Relaxed surfaces of Sr2Cd6Sn3 (P-62m)

Miller indices refer to the conventional cell with roughly a = 8.5 Å, c = 4.7 Å. A slab's termination, or an adsorbate's site, needn't be the most stable one. Unless it was free, the lattice is the bulk crystal's, which may come from another functional.

A (11-21) slab (24 Cd, 12 Sn and 8 Sr atoms), relaxed in PBEsol with the first 22 atoms held:
44
Lattice="9.6884 0 0 -1.5067 9.5705 0 0 0 26.693" pbc="T T F"
Cd 4.392 1.936 10.836
Cd 1.229 4.639 10.836
Cd 5.883 4.706 10.916
Cd 3.734 6.543 10.916
Cd 6.617 7.74 11.314
Sr 8.182 2.015 11.518
Sr 0.718 8.396 11.518
Sn 8.417 5.511 11.886
Sn 4.135 9.172 11.886
Sn 1.91 2.234 12.348
Cd 3.734 4.367 12.722
Cd 6.617 4.538 13.971
Cd 3.454 7.242 13.971
Cd 8.108 7.308 14.051
Cd 5.959 9.146 14.051
Cd 0.66 0.772 14.449
Sr 4.45 1.428 14.653
Sr 0.718 4.618 14.653
Sn 7.867 2.204 15.022
Sn 0.954 8.114 15.022
Sn 4.135 4.837 15.484
Cd 5.959 6.97 15.857
Cd 3.598 1.965 7.798
Cd 1.381 3.86 7.798
Cd 8.8 2.204 7.92
Cd 0.809 9.036 7.92
Cd 4.246 4.967 8.313
Sr 8.218 5.764 8.525
Sr 4.416 9.014 8.525
Sn 6.146 2.901 8.577
Sn 1.91 6.522 8.577
Sn 7.756 9.073 8.894
Cd 1.419 1.66 9.655
Cd 6.835 0.18 17.012
Cd -0.885 6.78 17.012
Cd 2.272 0.417 17.206
Cd 0.058 2.309 17.206
Cd 2.879 3.368 17.591
Sr 6.73 3.998 17.743
Sr 2.902 7.27 17.743
Cd 7.991 9.347 18.313
Sn 4.642 1.289 18.404
Sn 0.551 4.786 18.404
Sn 6.243 7.302 18.71

A (10-10) slab (12 Cd, 6 Sn and 4 Sr atoms), relaxed in PBEsol:
22
Lattice="4.6429 0 0 0 8.5034 0 0 0 28.3974" pbc="T T F"
Sn 2.321 5.968 7.589
Sr 0 8.342 8.388
Cd 2.321 3.253 8.694
Cd 0 5.039 8.997
Sn 2.321 0.949 10.523
Cd 2.321 6.554 10.481
Cd 0 2.623 10.617
Cd 0 5.101 11.91
Cd 2.321 3.065 12.599
Sr 0 8.474 13.021
Sn 2.321 5.892 13.333
Sn 2.321 1.64 15.065
Sr 0 4.222 15.376
Cd 2.321 7.317 15.798
Cd 0 0.849 16.488
Cd 0 6.875 17.78
Cd 2.321 2.303 17.916
Sn 2.321 5.201 17.875
Cd 0 0.787 19.401
Cd 2.321 7.505 19.703
Sr 0 4.091 20.009
Sn 2.321 1.716 20.808

A (21-31) slab (30 Cd, 15 Sn and 10 Sr atoms), relaxed in PBEsol with the first 20 atoms held:
55
Lattice="9.6884 0 0 0.7184 12.5706 0 0 0 27.4115" pbc="T T F"
Sr 0.718 6.818 11.8
Cd 5.959 9.396 12.379
Cd 7.465 1.785 12.475
Sn 4.135 7.238 12.55
Cd 0.66 3.043 12.562
Sr 4.45 3.729 12.596
Sn 7.867 4.573 12.759
Cd 9.615 0.006 12.933
Cd 5.679 12.492 12.872
Cd 8.842 9.874 13.547
Sn 2.46 1.028 13.672
Sr 2.943 10.121 14.187
Cd 7.465 0.128 14.766
Cd 9.69 5.088 14.862
Cd 2.885 6.346 14.949
Sn 6.36 10.541 14.937
Sr 6.675 7.032 14.983
Sn 10.092 7.875 15.146
Cd 7.186 3.224 15.259
Cd 2.151 3.308 15.32
Cd 3.526 7.706 7.823
Sn 3.939 10.533 7.904
Cd 6.248 8.813 8.067
Sr 0.727 9.497 8.06
Cd 5.765 5.788 8.207
Cd 1.313 6.033 8.285
Sn 8.311 6.911 8.666
Cd 4.523 3.401 8.937
Sr 8.161 3.573 9.528
Sn 1.803 3.701 9.907
Cd 5.949 11.038 9.959
Cd 3.643 5.97 10.109
Sn 5.729 1.22 10.243
Cd 8.877 12.301 10.174
Sr 2.329 0.394 10.272
Cd 3.507 9.256 10.536
Cd 8.09 9.182 10.551
Cd 6.675 6.629 11.194
Sn 0.958 10.301 11.258
Cd 0.671 0.521 16.073
Sn 4.667 4.324 16.161
Sr 4.414 0.808 16.482
Cd 9.653 3.364 17.192
Cd 2.268 8.636 17.201
Sr 8.983 10.381 17.308
Sn 7.733 1.293 17.402
Cd 5.08 9.752 17.376
Cd 9.116 6.52 17.567
Cd 4.444 6.807 17.701
Sn 2.735 11.311 17.855
Cd 2.65 3.923 18.219
Sn 6.86 7.905 18.628
Sr 6.792 4.413 18.727
Cd 1.97 6.655 19.104
Sn 0.309 4.574 19.833

A (20-21) slab (48 Cd, 24 Sn and 16 Sr atoms), relaxed in PBEsol:
88
Lattice="8.5034 0 0 0 23.703 0 0 0 26.9399" pbc="T T F"
Sn 3.057 1.749 7.316
Cd 5.736 2.025 8.165
Sn 2.694 19.292 8.226
Cd 7.214 4.505 8.338
Sn 6.758 7.274 8.277
Sr 4.209 22.396 8.314
Sr 8.413 10.192 8.468
Cd 3.732 16.733 8.466
Cd 1.672 3.671 8.778
Cd 1.344 0.524 9.209
Cd 0.897 6.613 9.152
Cd 5.485 19.023 9.155
Sn 2.604 11.737 9.387
Cd 5.895 15.108 9.408
Cd 5.387 12.376 9.533
Sn 7.087 23.545 9.521
Cd 3.159 14.415 9.865
Cd 7.915 2.537 10.219
Sr 4.272 8.867 10.216
Sr 0.118 20.642 10.192
Sn 7.476 17.263 10.28
Sn 3.162 5.472 10.461
Cd 1.786 17.598 10.615
Cd 5.957 5.74 10.775
Cd 7.629 8.136 11.019
Cd 3.491 20.089 10.985
Sr 4.194 2.191 11.111
Sr 0.059 13.861 11.112
Sn 6.92 10.849 11.315
Sn 2.675 22.769 11.272
Cd 1.397 10.538 11.715
Cd 5.607 22.339 11.682
Cd 1.655 7.348 12.064
Cd 5.946 19.044 12.124
Cd 1.24 4.165 12.222
Cd 5.638 16.083 12.405
Sn 2.772 15.521 12.521
Sn 6.868 3.669 12.645
Sr 8.47 0.526 12.983
Sr 4.297 12.466 13.021
Cd 3.446 18.233 13.113
Cd 7.78 6.322 13.188
Sn 7.528 20.921 13.425
Cd 1.866 20.983 13.432
Sn 3.276 9.119 13.515
Cd 6.118 9.057 13.508
Cd 3.528 0.016 13.752
Cd 7.697 11.807 13.827
Sr 0.045 17.575 13.919
Sr 4.218 5.812 13.957
Sn 2.616 2.669 14.295
Sn 7.023 14.52 14.419
Cd 1.386 13.958 14.535
Cd 5.491 2.173 14.717
Cd 1.694 10.996 14.816
Cd 5.907 22.692 14.876
Cd 5.649 19.502 15.225
Cd 1.355 7.701 15.258
Sn 2.669 19.192 15.625
Sn 6.927 7.272 15.668
Sr 8.445 4.147 15.829
Sr 4.311 16.18 15.828
Cd 3.377 21.904 15.921
Cd 7.743 9.952 15.955
Cd 1.706 0.598 16.165
Cd 6.037 12.443 16.325
Sn 7.414 0.866 16.479
Cd 3.663 3.801 16.721
Sr 4.37 9.398 16.748
Sn 3.225 12.777 16.66
Sr 0.02 21.174 16.724
Cd 7.411 15.626 17.075
Sn 2.835 6.496 17.419
Cd 1.135 17.665 17.406
Cd 1.643 14.933 17.532
Sn 6.855 18.303 17.553
Cd 5.596 5.813 17.731
Cd 1.233 11.018 17.785
Cd 5.148 23.427 17.788
Cd 5.924 2.666 18.162
Cd 7.984 13.307 18.474
Sr 4.161 19.848 18.472
Cd 2.963 1.832 18.602
Sr 8.461 7.645 18.626
Sn 6.946 10.749 18.714
Sn 2.506 22.767 18.663
Cd 1.484 4.312 18.775
Sn 7.309 4.588 19.624

A (11-21) slab (24 Cd, 12 Sn and 8 Sr atoms), relaxed in PBEsol with the first 15 atoms held:
44
Lattice="9.6884 0 0 -1.5067 9.5705 0 0 0 27.9424" pbc="T T F"
Sn 6.192 2.909 11.886
Sn 1.91 6.569 11.886
Sn 7.867 9.202 12.348
Cd 1.509 1.765 12.722
Cd 4.392 1.936 13.971
Cd 1.229 4.639 13.971
Cd 5.883 4.706 14.051
Cd 3.734 6.543 14.051
Cd 6.617 7.74 14.449
Sr 8.182 2.015 14.653
Sr 0.718 8.396 14.653
Sn 8.417 5.511 15.022
Sn 4.135 9.172 15.022
Sn 1.91 2.234 15.484
Cd 3.734 4.367 15.857
Cd -0.075 9.237 7.934
Cd 8.865 1.377 8.039
Cd 5.19 9.166 8.076
Cd 2.084 2.585 8.373
Sn 4.034 0.362 8.522
Sr 5.995 3.179 8.534
Sn -0.339 4.146 8.537
Sr 2.343 6.468 8.605
Sn 5.713 6.442 8.839
Cd 7.584 8.407 9.596
Cd 3.675 2.082 10.906
Cd 8.79 2.174 10.938
Cd 1.484 3.968 10.914
Cd 0.764 8.981 10.917
Cd 4.547 5.34 11.234
Sr 8.166 5.733 11.496
Sr 4.485 8.944 11.546
Cd 6.567 4.269 17.032
Cd 8.157 7.489 16.983
Cd 3.318 7.192 17.103
Cd 5.91 9.267 17.295
Cd 0.593 0.824 17.588
Sr 4.526 1.505 17.742
Sr 0.699 4.699 17.715
Sn 0.977 8.356 18.339
Sn 7.969 2.222 18.429
Sn 4.051 4.802 18.709
Cd 5.942 6.773 18.77
Cd 8.363 7.693 19.896

A (10-11) slab (36 Cd, 18 Sn and 12 Sr atoms), relaxed in PBEsol:
66
Lattice="8.5034 0 0 0 17.4112 0 0 0 27.1825" pbc="T T F"
Sn 2.969 1.533 7.445
Cd 5.699 1.421 8.181
Sr 4.176 4.596 8.581
Sn 2.448 7.505 8.672
Sr 0.091 13.508 8.707
Sn 6.978 16.347 8.798
Cd 1.318 17.072 8.778
Cd 7.48 3.499 9.044
Cd 5.208 7.958 9.217
Cd 3.882 12.501 9.394
Cd 1.64 2.655 9.649
Cd 5.878 10.58 9.781
Cd 3.023 9.932 9.886
Sn 2.762 14.925 9.989
Sn 7.027 6.025 10.064
Cd 7.861 1.111 10.454
Cd 1.396 5.74 10.639
Cd 5.684 14.584 10.616
Sr 4.236 0.467 11.036
Sr 0.043 8.944 11.009
Sn 7.417 12.28 11.457
Cd 1.764 12.608 11.747
Sn 3.228 3.734 11.758
Cd 6.051 3.86 11.86
Sr 0.016 15.718 12.259
Sr 4.276 7.043 12.374
Cd 1.203 1.971 12.796
Sn 2.764 10.084 12.832
Cd 3.481 14.874 12.765
Cd 7.678 6.159 12.859
Cd 5.582 10.587 12.976
Sn 6.86 1.354 13.099
Cd 5.886 13.584 13.507
Cd 1.635 5.026 13.675
Sn 2.608 17.256 14.084
Cd 1.33 8.023 14.207
Cd 3.426 12.452 14.324
Cd 7.732 3.736 14.418
Sn 7.016 8.526 14.351
Cd 5.455 16.639 14.386
Sr 0.024 11.568 14.809
Sr 4.267 2.892 14.923
Cd 1.8 14.75 15.322
Cd 6.016 6.003 15.435
Sn 7.48 14.876 15.424
Sn 3.165 6.331 15.726
Sr 8.488 0.732 16.147
Sr 4.295 9.667 16.174
Cd 5.648 12.871 16.544
Cd 1.433 4.027 16.566
Cd 3.61 0.089 16.728
Sn 2.776 12.586 17.118
Sn 7.014 3.685 17.194
Cd 7.275 8.679 17.296
Cd 1.626 8.03 17.401
Cd 5.892 15.955 17.533
Cd 8.134 6.109 17.789
Cd 0.957 10.652 17.966
Cd 3.229 15.111 18.138
Cd 5.569 1.538 18.405
Sn 2.726 2.263 18.385
Sr 4.343 5.103 18.476
Sn 6.7 11.106 18.511
Sr 8.427 14.014 18.602
Cd 1.448 17.189 19.001
Sn 7.221 17.078 19.738

A (10-11) slab (60 Cd, 30 Sn and 20 Sr atoms), relaxed in PBEsol:
110
Lattice="8.5034 0 0 0 17.4112 0 0 0 35.0375" pbc="T T F"
Sn 2.968 1.508 7.382
Cd 5.685 1.394 8.157
Sr 4.159 4.615 8.547
Sn 2.513 7.571 8.74
Sr 0.054 13.482 8.729
Sn 6.973 16.33 8.779
Cd 1.314 17.061 8.773
Cd 7.468 3.477 9.023
Cd 5.286 8.039 9.21
Cd 3.891 12.52 9.41
Cd 1.64 2.633 9.586
Cd 5.953 10.674 9.733
Sn 7.041 6.021 9.971
Sn 2.73 14.92 10.027
Cd 3.109 9.954 10.052
Cd 7.849 1.096 10.437
Cd 1.383 5.727 10.594
Cd 5.672 14.611 10.639
Sr 4.225 0.459 10.998
Sr 0.058 8.952 10.968
Sn 7.405 12.339 11.532
Sn 3.182 3.723 11.719
Cd 6.005 3.88 11.801
Cd 1.76 12.607 11.768
Sr 4.215 7.039 12.328
Sr 0.025 15.735 12.302
Cd 1.156 1.993 12.76
Cd 7.667 6.142 12.786
Cd 3.463 14.894 12.802
Sn 2.679 10.097 12.947
Cd 5.465 10.712 12.928
Sn 6.831 1.393 13.07
Cd 5.887 13.669 13.585
Cd 1.609 5.04 13.653
Sn 2.633 17.31 14.048
Sn 6.92 8.568 14.053
Cd 3.413 12.489 14.347
Cd 7.686 3.772 14.37
Cd 1.281 8.048 14.414
Cd 5.495 16.675 14.393
Sr 4.233 2.921 14.926
Sr 0.025 11.574 14.874
Cd 1.887 14.904 15.535
Sn 7.548 14.877 15.522
Sn 3.262 6.25 15.609
Cd 6.111 6.201 15.557
Sr 8.499 0.803 16.159
Sr 4.267 9.532 16.201
Cd 1.194 4.444 16.643
Cd 5.472 13.124 16.636
Cd 7.728 8.611 16.767
Cd 3.464 17.336 16.752
Sn 6.859 3.815 17.077
Sn 2.641 12.527 17.07
Cd 5.907 16.114 17.456
Cd 1.655 7.449 17.582
Sn 2.607 2.337 17.96
Sn 6.892 11.036 17.968
Cd 7.716 6.227 18.286
Cd 3.476 14.951 18.271
Cd 5.445 1.708 18.394
Cd 1.221 10.439 18.401
Sr 0.015 14.031 18.836
Sr 4.247 5.348 18.879
Sn 7.514 17.313 19.429
Sn 3.296 8.686 19.516
Cd 6.139 8.659 19.503
Cd 1.86 17.362 19.481
Sr 8.484 3.23 20.112
Sr 4.277 11.988 20.163
Cd 1.243 6.887 20.645
Cd 5.532 15.515 20.624
Cd 3.435 2.379 20.667
Cd 7.665 11.074 20.691
Sn 6.885 6.253 20.989
Sn 2.668 14.995 20.985
Cd 5.86 1.112 21.384
Cd 1.636 9.894 21.452
Sn 2.579 4.758 21.968
Cd 1.213 12.851 22.11
Sn 6.931 13.466 22.091
Cd 7.715 8.669 22.235
Cd 3.415 0.009 22.252
Cd 5.408 4.159 22.278
Sr 4.277 7.828 22.736
Sr 8.467 16.524 22.709
Cd 1.753 2.272 23.237
Sn 7.434 2.428 23.318
Cd 6.011 10.956 23.269
Sn 3.153 11.224 23.506
Sr 8.477 5.692 24.04
Sr 4.31 14.611 24.07
Cd 5.634 0.424 24.444
Cd 1.421 8.952 24.398
Cd 3.597 5.056 24.6
Sn 6.981 8.643 25.01
Cd 7.361 13.609 24.986
Sn 2.789 0.13 25.067
Cd 1.701 12.889 25.305
Cd 5.892 3.518 25.452
Cd 8.142 11.043 25.627
Cd 1.034 15.523 25.827
Cd 3.217 2.675 26.014
Cd 5.566 6.502 26.265
Sn 2.722 7.233 26.259
Sr 4.306 10.081 26.308
Sn 6.765 15.991 26.298
Sr 8.41 1.536 26.491
Cd 1.433 4.757 26.88
Sn 7.22 4.644 27.655

A (10-12) slab (30 Cd, 15 Sn and 10 Sr atoms), relaxed in PBEsol with the first 19 atoms held:
55
Lattice="8.5034 0 0 0 15.4428 0 0 0 25.9499" pbc="T T F"
Cd 3.435 8.467 11.186
Cd 1.201 0.11 11.386
Sr 0 7.474 11.499
Sn 6.877 14.85 11.608
Sn 2.626 13.2 12.128
Sr 4.252 5.133 12.237
Cd 5.453 12.497 12.349
Cd 7.687 4.14 12.55
Cd 1.633 2.792 12.975
Cd 1.849 10.513 12.975
Sn 7.504 10.513 12.975
Cd 7.687 1.443 13.4
Cd 5.453 8.529 13.6
Sr 4.252 0.451 13.713
Sn 2.626 7.827 13.822
Sn 6.877 6.176 14.342
Sr 0 13.552 14.451
Cd 1.201 5.474 14.564
Cd 3.435 12.56 14.764
Sn 3.047 11.627 7.451
Cd 1.236 13.804 7.623
Sr 4.327 4.031 8.213
Sn 7.308 9.267 8.245
Cd 5.849 11.813 8.243
Cd 1.635 9.338 8.675
Cd 7.388 14.781 8.688
Sn 2.748 6.724 8.99
Cd 0.019 1.912 9.133
Cd 5.606 7.174 9.305
Sr 4.119 14.505 9.472
Sn 7.108 4.601 9.725
Cd 1.424 4.505 10.217
Sr 0.074 11.994 10.212
Cd 3.455 11.189 10.292
Sn 3.033 2.102 10.506
Cd 5.932 9.805 10.741
Cd 5.927 2.138 10.942
Cd 5.927 3.446 15.008
Cd 5.932 11.222 15.209
Sn 3.033 3.481 15.444
Cd 1.424 1.079 15.733
Sr 0.074 9.033 15.738
Cd 3.455 9.838 15.658
Sn 7.108 0.983 16.225
Sr 4.119 6.522 16.478
Cd 5.606 13.853 16.645
Cd 0.019 3.672 16.817
Sn 2.748 14.302 16.96
Cd 7.388 6.245 17.262
Cd 1.635 11.688 17.275
Sr 4.327 1.553 17.737
Cd 5.849 9.214 17.706
Sn 7.308 11.759 17.705
Cd 1.236 7.223 18.327
Sn 3.047 9.399 18.499

A (10-11) slab (18 Cd, 9 Sn and 6 Sr atoms), relaxed in PBEsol with the first 11 atoms held:
33
Lattice="8.5034 0 0 4.2517 8.7056 0 0 0 26.5279" pbc="T T F"
Sr 4.252 7.029 11.628
Cd 1.201 1.954 12.082
Cd 7.687 6.149 12.183
Sn 6.877 1.332 12.475
Cd 10.136 4.952 12.937
Sn 6.877 8.573 13.398
Cd 7.687 3.756 13.691
Cd 9.705 7.95 13.791
Sr 4.252 2.876 14.246
Sn 3.252 6.191 14.9
Cd 6.101 6.191 14.9
Sr 4.11 4.873 8.053
Sn 11.024 7.783 8.168
Cd 5.345 8.198 8.515
Cd 8.295 3.823 8.607
Cd 1.914 2.088 8.807
Sn 6.944 6.069 9.397
Cd 7.553 1.335 9.665
Cd 9.928 5.919 10.034
Sr 4.305 0.342 10.334
Sn 3.161 3.641 10.902
Cd 6.028 3.789 11.08
Sr 8.547 0.863 15.521
Cd 3.629 0.074 16.08
Cd 9.869 4.244 16.057
Sn 7.034 3.872 16.52
Cd 10.239 7.387 16.99
Cd 7.644 6.375 17.565
Cd 5.627 1.671 17.657
Sn 2.799 2.335 17.652
Sr 4.275 5.364 18.034
Cd 5.837 8.507 18.329
Sn 11.622 8.601 19.107

A (20-21) slab (24 Cd, 12 Sn and 8 Sr atoms), relaxed in PBEsol with the first 17 atoms held:
44
Lattice="8.5034 0 0 4.2517 11.8515 0 0 0 27.0861" pbc="T T F"
Cd 7.687 11.792 11.4
Sr 4.252 5.75 11.547
Sn 2.626 2.631 11.744
Cd 5.453 2.174 12.321
Cd 10.136 10.913 12.508
Cd 9.705 7.802 12.696
Sn 6.877 7.344 13.273
Sr 8.503 4.225 13.47
Cd 7.687 10.035 13.616
Cd 1.849 0.881 13.951
Sn 7.504 0.881 13.951
Cd 3.435 3.578 14.285
Sr 4.252 9.388 14.432
Sn 2.626 6.269 14.629
Cd 5.453 5.811 15.206
Cd 5.884 2.7 15.393
Cd 9.705 11.44 15.581
Sn 3.087 5.377 7.847
Sr 4.287 8.559 7.964
Cd 5.847 5.636 8.59
Cd 7.471 8.051 8.692
Sn 6.803 10.869 8.664
Sr 4.168 2.257 8.845
Cd 10.138 7.184 9.481
Cd 9.463 10.192 9.552
Cd 9.772 4.164 9.723
Sn 6.993 3.493 10.132
Sr 8.561 0.574 10.709
Cd 7.82 6.197 10.817
Sn 11.738 9.113 11.02
Cd 6.097 9.277 11.166
Sn 6.914 11.022 16.184
Sr 8.491 7.982 16.346
Cd 3.359 1.831 16.547
Cd 1.695 4.375 16.709
Sn 7.401 4.569 17.092
Cd 3.128 7.441 17.249
Sr 8.485 1.123 17.275
Cd 5.287 9.394 17.769
Sn 11.002 10.099 17.772
Cd 5.779 6.668 18.12
Cd 5.213 3.17 18.308
Cd 3.373 5.317 18.998
Sn 2.425 2.715 19.153

A (11-22) slab (30 Cd, 15 Sn and 10 Sr atoms), relaxed in PBEsol with the first 20 atoms held:
55
Lattice="9.6884 0 0 0 14.7283 0 0 0 25.5" pbc="T T F"
Cd 4.524 7.364 10.911
Cd 9.178 7.364 11.015
Sn 8.497 4.548 11.387
Sn 8.497 10.181 11.387
Sn 7.946 0 11.687
Cd 2.942 1.414 11.775
Cd 2.942 13.314 11.775
Sr 2.225 4.909 12.166
Sr 2.225 9.819 12.166
Cd 6.015 5.284 12.742
Cd 6.015 9.445 12.742
Cd 0.792 0 12.949
Cd 5.446 0 13.053
Sn 4.765 2.817 13.425
Sn 4.765 11.912 13.425
Sn 4.215 7.364 13.725
Cd 8.898 5.95 13.813
Cd 8.898 8.778 13.813
Sr 8.182 2.455 14.204
Sr 8.182 12.274 14.204
Cd 9.338 1.471 8.267
Cd 9.338 13.257 8.267
Cd 6.918 0 8.418
Sr 0.226 4.858 8.459
Sr 0.226 9.87 8.459
Cd 4.011 0 9.025
Sn 2.494 2.468 8.999
Sn 2.494 12.26 8.999
Cd 3.879 5.061 9.105
Cd 3.879 9.667 9.105
Sn 2.054 7.364 9.356
Cd 6.64 5.903 9.595
Cd 6.64 8.825 9.595
Sr 5.964 2.548 10.27
Sr 5.964 12.18 10.27
Cd 0.225 2.13 11.044
Cd 0.225 12.598 11.044
Cd 2.089 2.315 14.628
Cd 2.089 12.414 14.628
Cd 1.634 7.364 15.016
Cd 6.727 7.364 15
Sn 0.509 0 15.797
Sn 0.994 4.685 15.77
Sn 0.994 10.043 15.77
Cd 5.376 1.522 15.929
Cd 5.376 13.206 15.929
Sr 4.507 4.901 16.261
Sr 4.507 9.827 16.261
Cd 3.132 0 16.436
Cd 8.063 5.249 16.806
Cd 8.063 9.479 16.806
Cd 7.74 0 17.131
Sn 7.123 2.694 17.787
Sn 6.434 7.364 17.837
Sn 7.123 12.035 17.787
